Relaxed surfaces of Zn3ScGaO6 (R3m)

Miller indices refer to the conventional cell with roughly a = 3.3 Å, c = 41.8 Å. A slab's termination, or an adsorbate's site, needn't be the most stable one. Unless it was free, the lattice is the bulk crystal's, which may come from another functional.

A (11-20) slab with H2O added as an adsorbate (Ga5H2O31Sc5Zn15), relaxed in r2SCAN with the first 33 atoms held:
58
Lattice="5.6398 0 0 1.8799 13.7553 0 0 0 21.4123" pbc="T T F"
O 3.705 4.404 6.042
O 3.582 0.746 6.052
O 5.718 2.38 6.17
Ga 3.881 2.572 6.248
O 5.629 7.102 6.241
O 3.91 9.872 6.281
Zn 5.436 0.166 6.356
Zn 5.38 5.241 6.352
Sc 5.659 10.9 6.432
O 1.708 11.982 6.352
Zn 4.024 8.03 6.525
Zn 2.816 5.112 7.715
Zn 2.832 0.118 7.782
Ga 0.946 2.583 7.779
O 0.912 4.59 7.759
O 2.87 7.132 7.797
Zn 6.64 7.735 7.784
O 6.589 9.757 7.782
Sc 2.815 10.882 7.757
O 0.952 0.593 7.889
O 2.828 2.642 7.865
O 4.725 11.874 7.885
O 3.787 0.647 9.456
Ga 3.792 2.642 9.456
O 5.672 2.685 9.456
O 3.746 4.656 9.456
Zn 5.664 5.177 9.456
O 5.698 7.187 9.456
Zn 3.791 7.778 9.456
O 3.77 9.762 9.456
Sc 5.636 10.74 9.456
O 1.861 11.755 9.456
Zn 7.507 13.705 9.456
O 0.948 0.603 11.014
O 4.726 11.887 11.002
Zn 2.816 0.105 11.09
Ga 0.939 2.579 11.133
O 2.828 2.626 11.051
O 2.861 7.126 11.108
Zn 6.642 7.789 11.126
O 6.591 9.784 11.139
Sc 2.798 10.856 11.142
O 0.905 4.567 11.166
Zn 2.803 5.126 11.189
Zn 4.033 8.026 12.37
Zn 5.425 0.181 12.548
Zn 5.37 5.262 12.55
Sc 5.61 10.987 12.547
O 3.91 9.857 12.581
O 1.767 12.013 12.601
O 5.684 2.324 12.735
Ga 3.858 2.584 12.667
O 5.638 7.105 12.658
O 3.525 0.752 12.887
O 3.703 4.41 12.866
H 4.778 13.261 13.735
H 3.603 12.172 13.813
O 4.554 12.309 13.973

A (11-20) slab with H2O added as an adsorbate (Ga5H2O31Sc5Zn15), relaxed in r2SCAN with the first 33 atoms held:
58
Lattice="5.6398 0 0 1.8799 13.7553 0 0 0 21.4123" pbc="T T F"
O 3.705 4.404 6.042
O 3.582 0.746 6.052
O 5.718 2.38 6.17
Ga 3.881 2.572 6.248
O 5.629 7.102 6.241
O 3.91 9.872 6.281
Zn 5.436 0.166 6.356
Zn 5.38 5.241 6.352
Sc 5.659 10.9 6.432
O 1.708 11.982 6.352
Zn 4.024 8.03 6.525
Zn 2.816 5.112 7.715
Zn 2.832 0.118 7.782
Ga 0.946 2.583 7.779
O 0.912 4.59 7.759
O 2.87 7.132 7.797
Zn 6.64 7.735 7.784
O 6.589 9.757 7.782
Sc 2.815 10.882 7.757
O 0.952 0.593 7.889
O 2.828 2.642 7.865
O 4.725 11.874 7.885
O 3.787 0.647 9.456
Ga 3.792 2.642 9.456
O 5.672 2.685 9.456
O 3.746 4.656 9.456
Zn 5.664 5.177 9.456
O 5.698 7.187 9.456
Zn 3.791 7.778 9.456
O 3.77 9.762 9.456
Sc 5.636 10.74 9.456
O 1.861 11.755 9.456
Zn 7.507 13.705 9.456
O 0.981 4.643 11.049
Zn 2.795 0.129 11.136
O 0.89 0.653 11.137
O 2.829 2.592 11.051
Ga 0.946 2.657 11.133
Zn 2.845 5.198 11.143
O 2.877 7.17 11.079
Zn 6.599 7.649 11.149
O 6.574 9.69 11.083
O 4.71 11.856 11.082
Sc 2.828 10.729 11.151
Sc 5.635 10.761 12.472
Zn 7.242 13.678 12.486
Zn 5.46 5.022 12.613
O 3.938 9.712 12.589
O 1.721 11.811 12.6
Ga 3.865 2.635 12.661
O 5.695 2.875 12.737
O 5.685 6.937 12.742
Zn 3.931 7.795 12.669
O 3.703 0.793 12.838
O 3.555 4.471 12.902
H 1.699 6.9 13.659
H 2.876 5.856 13.779
O 2.635 6.8 13.963
